Relaxed structures: C2/c Nb2O5(111) on P21/c La2SiO5(100)

1 cell of Nb2O5(111) on 1 of La2SiO5(100), with [1-10] along [001]; the film is strained by +5.0% and −0.5% in the plane and −2.2% along its normal. The learned potential PET-MAD placed the film on the substrate, for up to three pairs of terminations. DFT then relaxed up to 6 Å on each side of the interface, with the rest of the substrate held and the rest of the film rigid, and the same atoms of each slab alone.

The interface (24 La, 24 Nb, 120 O and 12 Si atoms), relaxed in r2SCAN+rVV10:
180
Lattice="7.0117 0 0 0 7.5015 0 0 0 57.6" pbc="T T F"
O 5.381 4.184 6.62
La 3.077 4.416 6.639
La 6.583 6.833 6.638
O 1.875 7.061 6.618
O 6.694 1.685 6.671
O 3.188 2.057 6.661
Si 2.995 0.573 7.25
Si 6.502 3.172 7.255
O 0.812 4.177 7.287
O 4.316 7.069 7.287
O 2.751 0.82 8.893
O 6.256 2.931 8.898
O 3.131 4.634 8.89
O 6.638 6.611 8.889
La 0.793 4.695 9.774
La 4.298 6.557 9.772
La 0.518 1.007 10.016
La 4.025 2.742 10.02
O 5.261 0.927 10.901
O 1.755 2.817 10.903
O 5.526 4.762 10.971
O 2.02 6.491 10.97
O 0.614 0.531 12.483
O 4.12 3.22 12.483
Si 5.333 4.335 12.534
Si 1.827 6.917 12.534
O 3.093 0.281 13.112
O 6.598 3.47 13.112
La 5.428 1.155 13.33
La 1.922 2.596 13.33
O 1.589 5.646 13.489
O 5.095 5.607 13.489
O 0.286 1.856 15.12
O 3.792 1.895 15.12
La 6.964 4.905 15.279
La 3.458 6.347 15.279
O 2.288 4.032 15.497
O 5.793 7.221 15.497
Si 0.047 0.585 16.075
Si 3.553 3.166 16.075
O 4.766 4.281 16.126
O 1.26 6.971 16.126
O 6.862 0.994 17.652
O 3.356 2.757 17.652
O 0.116 4.699 17.707
O 3.622 6.553 17.707
La 4.862 4.686 18.6
La 1.357 6.566 18.6
La 4.567 0.935 18.803
La 1.062 2.816 18.803
O 2.303 0.948 19.696
O 5.808 2.802 19.696
O 2.568 4.744 19.751
O 6.074 6.508 19.751
O 4.664 0.531 21.277
O 1.158 3.22 21.277
Si 2.371 4.335 21.328
Si 5.877 6.917 21.328
O 0.131 0.281 21.906
O 3.637 3.47 21.906
La 2.466 1.155 22.123
La 5.972 2.596 22.123
O 2.132 5.607 22.283
O 5.638 5.646 22.283
O 0.83 1.895 23.914
O 4.335 1.856 23.914
La 4.002 4.905 24.073
La 0.496 6.347 24.073
O 6.337 4.032 24.291
O 2.831 7.221 24.291
Si 4.097 0.585 24.869
Si 0.591 3.166 24.869
O 1.804 4.281 24.92
O 5.31 6.971 24.92
O 3.872 0.967 26.445
O 0.362 2.831 26.477
O 4.187 4.652 26.456
O 0.692 6.57 26.452
La 2.007 4.821 27.338
La 5.462 6.408 27.424
La 1.593 0.958 27.602
La 5.086 2.678 27.672
O 2.749 2.869 28.383
O 6.359 0.819 28.483
O 3.354 6.873 28.734
O 5.019 4.454 29.187
O 0.369 5.571 29.16
Si 6.384 4.62 30.071
O 1.824 0.779 30.205
O 0.062 3.162 30.261
Si 3.235 7.436 30.266
O 4.305 1.139 30.677
La 2.493 3.204 30.666
La 6.637 0.421 30.794
O 5.972 5.625 31.328
O 3.331 6.208 31.343
O 4.352 3.673 32.215
O 1.362 4.51 32.316
O 2.586 1.721 32.813
O 6.605 1.966 32.888
Nb 4.55 5.698 32.865
O 4.915 0.006 33.105
Nb 4.527 2.016 33.108
O 0.879 7.062 33.432
O 6.104 5.059 33.94
Nb 1.039 1.308 33.963
Nb 0.999 5.019 33.954
O 3.098 5.645 34.199
O 4.303 2.61 34.768
O 1.599 3.269 34.825
O 2.485 0.74 35.425
O 6.816 1.354 35.536
O 0.999 5.896 35.971
Nb 3.021 6.551 36.213
Nb 2.929 2.772 36.328
O 4.941 6.519 36.26
O 3.211 4.5 36.687
O 6.206 3.863 36.778
Nb 6.441 5.611 37.117
O 4.456 1.854 37.235
Nb 6.347 1.8 37.255
O 1.4 2.495 37.487
O 2.565 7.022 37.908
O 6.948 0.112 38.026
O 0.829 5.086 38.646
O 5.211 5.68 38.765
O 6.381 2.702 39.187
Nb 1.398 3.393 39.437
O 3.314 3.319 39.486
Nb 1.355 7.091 39.538
O 1.582 1.321 39.907
O 4.589 0.695 40.002
Nb 4.823 2.425 40.369
O 2.854 6.198 40.426
Nb 4.774 6.121 40.468
O 6.801 6.816 40.719
O 0.955 3.841 41.14
O 5.338 4.432 41.258
O 6.231 1.905 41.878
O 3.6 2.498 41.998
O 4.771 7.022 42.42
O 1.704 0.138 42.718
Nb 6.799 0.211 42.67
Nb 6.756 3.91 42.771
O 6.983 5.641 43.139
O 2.978 5.015 43.234
Nb 3.212 6.745 43.601
Nb 3.164 2.94 43.7
O 1.243 3.017 43.658
O 5.191 3.634 43.952
O 6.356 0.659 44.372
O 3.727 1.25 44.491
O 4.62 6.225 45.111
O 1.99 6.819 45.23
O 3.161 3.841 45.652
Nb 5.197 4.539 45.945
Nb 5.138 0.732 46.026
O 0.094 4.496 46.012
O 5.354 2.484 46.375
O 1.35 1.914 46.531
Nb 1.655 3.642 46.853
Nb 1.587 7.301 46.898
O 6.65 7.376 46.926
O 3.551 0.471 47.143
O 4.698 5.005 47.633
O 2.053 5.648 47.754
O 2.938 3.155 48.422
O 0.262 3.791 48.549
O 1.48 0.784 48.903
O 5.441 1.306 49.13
Nb 3.461 1.399 49.275
Nb 3.544 5.092 49.345
O 3.65 6.867 49.638
Nb 6.982 0.843 50.013
Nb 0.088 4.294 50.221
O 5.1 4.514 50.263
O 1.934 4.767 50.445
O 6.874 6.624 50.584
O 3.23 1.838 50.911
O 0.114 2.518 51.021

The strained slab of C2/c Nb2O5(111) alone (24 Nb and 60 O atoms), relaxed in r2SCAN+rVV10:
84
Lattice="7.0117 0 0 0 7.5015 0 0 0 32" pbc="T T F"
O 4.461 3.844 6.562
O 1.334 4.53 6.66
O 4.732 7.218 7.028
O 2.65 1.597 7.143
O 6.501 1.863 7.321
Nb 4.494 2.071 7.351
Nb 4.608 5.501 7.585
O 0.928 6.987 7.937
Nb 1.038 1.264 8.226
Nb 1.111 4.951 8.301
O 6.153 5.038 8.476
O 3.084 5.578 8.689
O 4.324 2.591 9.024
O 1.649 3.199 9.153
O 2.526 0.717 9.818
O 6.888 1.349 9.936
O 1.022 5.889 10.436
O 4.937 6.489 10.639
Nb 2.926 2.72 10.718
Nb 2.993 6.565 10.663
O 3.23 4.447 11.052
O 6.228 3.867 11.197
Nb 6.453 5.62 11.538
Nb 6.392 1.808 11.625
O 4.478 1.853 11.565
O 1.415 2.516 11.916
O 2.58 7.042 12.337
O 6.963 0.132 12.455
O 0.844 5.106 13.075
O 5.225 5.7 13.194
O 6.396 2.722 13.617
O 3.329 3.339 13.915
Nb 1.412 3.413 13.867
Nb 1.369 7.112 13.968
O 1.597 1.341 14.336
O 4.604 0.715 14.431
Nb 4.837 2.445 14.798
Nb 4.789 6.141 14.897
O 2.868 6.218 14.855
O 6.816 6.836 15.149
O 0.97 3.861 15.569
O 5.352 4.452 15.688
O 6.245 1.925 16.308
O 3.615 2.518 16.427
O 4.786 7.043 16.849
O 1.719 0.158 17.148
Nb 6.814 0.232 17.099
Nb 6.771 3.93 17.2
O 6.998 5.662 17.569
O 2.993 5.035 17.663
Nb 3.227 6.765 18.03
O 1.258 3.037 18.088
Nb 3.179 2.96 18.13
O 5.206 3.654 18.381
O 6.371 0.679 18.802
O 3.742 1.27 18.92
O 4.635 6.245 19.54
O 2.005 6.839 19.659
O 3.176 3.861 20.081
O 0.109 4.516 20.441
Nb 5.211 4.559 20.374
Nb 5.153 0.752 20.456
O 5.369 2.504 20.805
O 1.365 1.934 20.961
Nb 1.67 3.662 21.282
Nb 1.602 7.321 21.327
O 6.665 7.396 21.355
O 3.566 0.491 21.572
O 4.713 5.025 22.062
O 2.067 5.668 22.183
O 2.953 3.175 22.851
O 0.277 3.811 22.978
O 1.495 0.804 23.332
O 5.456 1.326 23.559
Nb 3.476 1.42 23.704
Nb 3.559 5.112 23.775
O 3.665 6.888 24.067
Nb 6.997 0.863 24.443
Nb 0.103 4.314 24.65
O 5.115 4.535 24.692
O 1.948 4.787 24.875
O 6.889 6.644 25.013
O 3.245 1.858 25.34
O 0.129 2.538 25.45
